Relaxed structures: F-43m InAs(110) on Pm-3m BaZrO3(100)

2 cells of InAs(110) on 3 of BaZrO3(100), with [1-10] along [010]; the film is strained by +3.4% and −2.5% in the plane and −0.8% along its normal. The learned potential PET-MAD placed the film on the substrate, for up to three pairs of terminations. DFT then relaxed up to 6 Å on each side of the interface, with the rest of the substrate held and the rest of the film rigid, and the same atoms of each slab alone.

The interface (22 As, 15 Ba, 22 In, 45 O and 15 Zr atoms), relaxed in r2SCAN+rVV10:
119
Lattice="4.1947 0 0 0 12.5841 0 0 0 57.6" pbc="T T F"
O 2.089 2.092 7.26
O 2.089 6.287 7.26
O 2.089 10.481 7.26
Ba 0.007 0.002 7.41
Ba 0.007 4.197 7.41
Ba 0.007 8.392 7.41
Zr 2.098 2.097 9.302
O 4.193 2.091 9.327
O 2.095 4.192 9.327
Zr 2.098 6.291 9.302
O 4.193 6.285 9.327
O 2.095 8.387 9.327
Zr 2.098 10.486 9.302
O 4.193 10.48 9.327
O 2.095 12.582 9.327
Ba 0 -0.001 11.475
O 2.097 2.096 11.452
Ba 0 4.194 11.475
O 2.097 6.29 11.452
Ba 0 8.389 11.475
O 2.097 10.485 11.452
O 2.097 0 13.542
O 0 2.097 13.542
Zr 2.097 2.097 13.542
O 2.097 4.195 13.542
O 0 6.292 13.542
Zr 2.097 6.292 13.542
O 2.097 8.389 13.542
O 0 10.487 13.542
Zr 2.097 10.487 13.542
Ba 0 0 15.639
O 2.097 2.097 15.639
Ba 0 4.195 15.639
O 2.097 6.292 15.639
Ba 0 8.389 15.639
O 2.097 10.487 15.639
O 2.097 0 17.736
O 0 2.097 17.736
Zr 2.097 2.097 17.736
O 2.097 4.195 17.736
O 0 6.292 17.736
Zr 2.097 6.292 17.736
O 2.097 8.389 17.736
O 0 10.487 17.736
Zr 2.097 10.487 17.736
Ba 0 0 19.834
O 2.097 2.097 19.834
Ba 0 4.195 19.834
O 2.097 6.292 19.834
Ba 0 8.389 19.834
O 2.097 10.487 19.834
O 0 2.116 21.916
Zr 2.097 2.083 21.92
O 2.098 4.2 21.927
Zr 2.097 6.293 21.921
O 2.098 8.385 21.909
O 0 10.463 21.916
Zr 2.097 10.5 21.912
O 2.098 12.582 21.878
O 0 6.294 21.955
O 2.098 2.042 24.017
Ba 0 4.109 24.027
Ba 0 8.474 24.015
O 2.098 10.495 24.005
Ba 0 0.001 24.122
O 2.098 6.34 24.08
O 2.098 4.242 25.773
O 2.098 8.327 25.928
O 0.001 10.472 25.948
O 0 2.116 25.991
Zr 2.096 10.469 26.05
O 2.098 0.001 26.073
Zr 2.098 2.092 26.063
Zr 2.098 6.285 26.064
O 0 6.156 26.676
As 2.098 3.562 28.645
In 0.001 5.106 28.641
As 2.099 10.173 28.879
In 0.002 11.562 29.392
As 0.001 6.884 30.721
In 2.098 8.473 30.888
In 2.098 2.456 30.995
As 0.001 0.878 31.112
In 0.001 5.517 33.014
As 2.098 10.088 33.025
As 2.099 3.946 33.137
In 0.001 11.7 33.105
As 0.001 0.72 35.2
In 2.099 2.31 35.201
As 0.001 7.012 35.2
In 2.099 8.602 35.201
As 2.098 3.866 37.335
In 0.002 5.456 37.335
As 2.098 10.158 37.335
In 0.002 11.748 37.335
As 0.001 0.72 39.47
In 2.099 2.31 39.47
As 0.001 7.012 39.47
In 2.099 8.602 39.47
As 2.098 3.866 41.604
In 0.002 5.456 41.604
As 2.098 10.158 41.604
In 0.002 11.748 41.604
As 0.001 0.72 43.739
In 2.099 2.31 43.739
As 0.001 7.012 43.739
In 2.099 8.602 43.739
In 0.005 5.437 45.836
In 0.005 11.729 45.836
As 2.102 3.836 45.895
As 2.102 10.128 45.895
As 0.005 0.73 47.972
As 0.005 7.022 47.972
In 2.104 2.319 48.092
In 2.104 8.611 48.092
In 0.002 5.015 49.625
In 0.002 11.307 49.625
As 2.1 3.685 50.373
As 2.1 9.977 50.373

The strained slab of F-43m InAs(110) alone (22 As and 22 In atoms), relaxed in r2SCAN+rVV10:
44
Lattice="4.1947 0 0 0 12.5841 0 0 0 35.84" pbc="T T F"
As 2.097 3.663 7.002
As 2.097 9.955 7.002
In 4.194 4.989 7.759
In 0 11.281 7.759
In 2.098 2.304 9.282
In 2.098 8.596 9.282
As 0 0.711 9.412
As 0 7.003 9.412
As 2.097 3.818 11.49
In 4.194 5.418 11.55
As 2.097 10.11 11.49
In 4.194 11.71 11.549
As 4.191 0.705 13.651
In 2.095 2.295 13.652
As 4.191 6.997 13.651
In 2.095 8.587 13.652
As 2.094 3.85 15.786
In 4.192 5.441 15.786
As 2.094 10.143 15.786
In 4.192 11.733 15.786
As 4.191 0.705 17.921
In 2.095 2.295 17.921
As 4.191 6.997 17.921
In 2.095 8.587 17.921
As 2.094 3.85 20.055
In 4.192 5.441 20.055
As 2.094 10.143 20.055
In 4.192 11.733 20.055
As 4.191 0.705 22.19
In 2.095 2.295 22.19
As 4.191 6.997 22.19
In 2.095 8.587 22.19
As 2.098 3.821 24.346
In 0.001 5.421 24.287
As 2.098 10.113 24.346
In 0.001 11.713 24.287
As 0.001 0.715 26.423
As 0.001 7.007 26.423
In 2.1 2.304 26.543
In 2.1 8.596 26.543
In 4.193 5 28.076
In 4.193 11.292 28.076
As 2.096 3.669 28.824
As 2.096 9.961 28.824

The interface (22 As, 15 Ba, 22 In, 45 O and 15 Zr atoms), relaxed in r2SCAN+rVV10:
119
Lattice="4.1947 0 0 0 12.5841 0 0 0 57.6" pbc="T T F"
O 0.002 2.095 7.246
O 2.101 4.192 7.247
O 0.002 6.289 7.246
O 2.101 8.387 7.247
O 0.002 10.484 7.246
O 2.101 12.582 7.247
Zr 2.095 2.093 7.274
Zr 2.095 6.288 7.274
Zr 2.095 10.483 7.274
Ba 4.193 4.192 9.181
Ba 4.193 8.387 9.181
Ba 4.193 12.581 9.181
O 2.1 2.096 9.257
O 2.1 6.29 9.257
O 2.1 10.485 9.257
O 2.1 -0.001 11.368
O 0.001 2.095 11.367
Zr 2.095 2.096 11.376
O 2.1 4.194 11.368
O 0.001 6.289 11.367
Zr 2.095 6.291 11.376
O 2.1 8.388 11.368
O 0.001 10.484 11.367
Zr 2.095 10.486 11.376
Ba 0 0 13.452
O 2.097 2.097 13.452
Ba 0 4.195 13.452
O 2.097 6.292 13.452
Ba 0 8.389 13.452
O 2.097 10.487 13.452
O 2.097 0 15.549
O 0 2.097 15.549
Zr 2.097 2.097 15.549
O 2.097 4.195 15.549
O 0 6.292 15.549
Zr 2.097 6.292 15.549
O 2.097 8.389 15.549
O 0 10.487 15.549
Zr 2.097 10.487 15.549
Ba 0 0 17.646
O 2.097 2.097 17.646
Ba 0 4.195 17.646
O 2.097 6.292 17.646
Ba 0 8.389 17.646
O 2.097 10.487 17.646
O 2.097 0 19.744
O 0 2.097 19.744
Zr 2.097 2.097 19.744
O 2.097 4.195 19.744
O 0 6.292 19.744
Zr 2.097 6.292 19.744
O 2.097 8.389 19.744
O 0 10.487 19.744
Zr 2.097 10.487 19.744
Ba 0 0.025 21.835
O 2.098 2.035 21.801
Ba 0 4.176 21.793
O 2.098 6.372 21.806
Ba 0 8.38 21.822
O 2.098 10.475 21.927
O 2.098 4.186 23.785
O 0 6.289 23.844
O 0 2.082 23.881
Zr 2.097 2.1 23.944
Zr 2.097 6.253 23.92
Zr 2.098 10.52 24.033
O 2.098 12.569 23.968
O 2.098 8.411 24.054
O 0 10.481 24.125
Ba 0 8.206 25.812
O 2.098 2.136 25.937
Ba 0 4.201 25.864
O 2.098 6.134 25.931
Ba 0 0.183 26.029
O 2.099 10.715 26.33
In 2.099 10.266 28.451
As 0.001 2.597 28.766
As 0.002 8.798 28.851
In 2.099 3.929 29.474
As 2.099 12.05 30.667
In 0.001 1.039 30.928
As 2.099 5.93 31.094
In 0.002 7.525 31.079
In 2.099 10.667 32.973
As 0.002 2.643 33.063
In 2.099 4.241 33.145
As 0.002 9.079 33.167
In 0.003 1.145 35.221
As 2.099 5.846 35.221
In 0.003 7.437 35.221
As 2.099 12.138 35.221
As 0.002 2.7 37.356
In 2.1 4.291 37.356
As 0.002 8.992 37.356
In 2.1 10.583 37.356
In 0.003 1.145 39.49
As 2.099 5.846 39.49
In 0.003 7.437 39.49
As 2.099 12.138 39.49
As 0.002 2.7 41.625
In 2.1 4.291 41.625
As 0.002 8.992 41.625
In 2.1 10.583 41.625
In 0.003 1.145 43.76
As 2.099 5.846 43.759
In 0.003 7.437 43.76
As 2.099 12.138 43.759
As 0.006 2.671 45.915
In 2.104 4.271 45.857
As 0.006 8.963 45.915
In 2.104 10.563 45.857
As 2.104 5.857 47.992
As 2.104 12.149 47.992
In 0.008 1.154 48.113
In 0.008 7.446 48.113
In 2.101 3.85 49.645
In 2.101 10.142 49.645
As 0.004 2.519 50.394
As 0.004 8.811 50.394
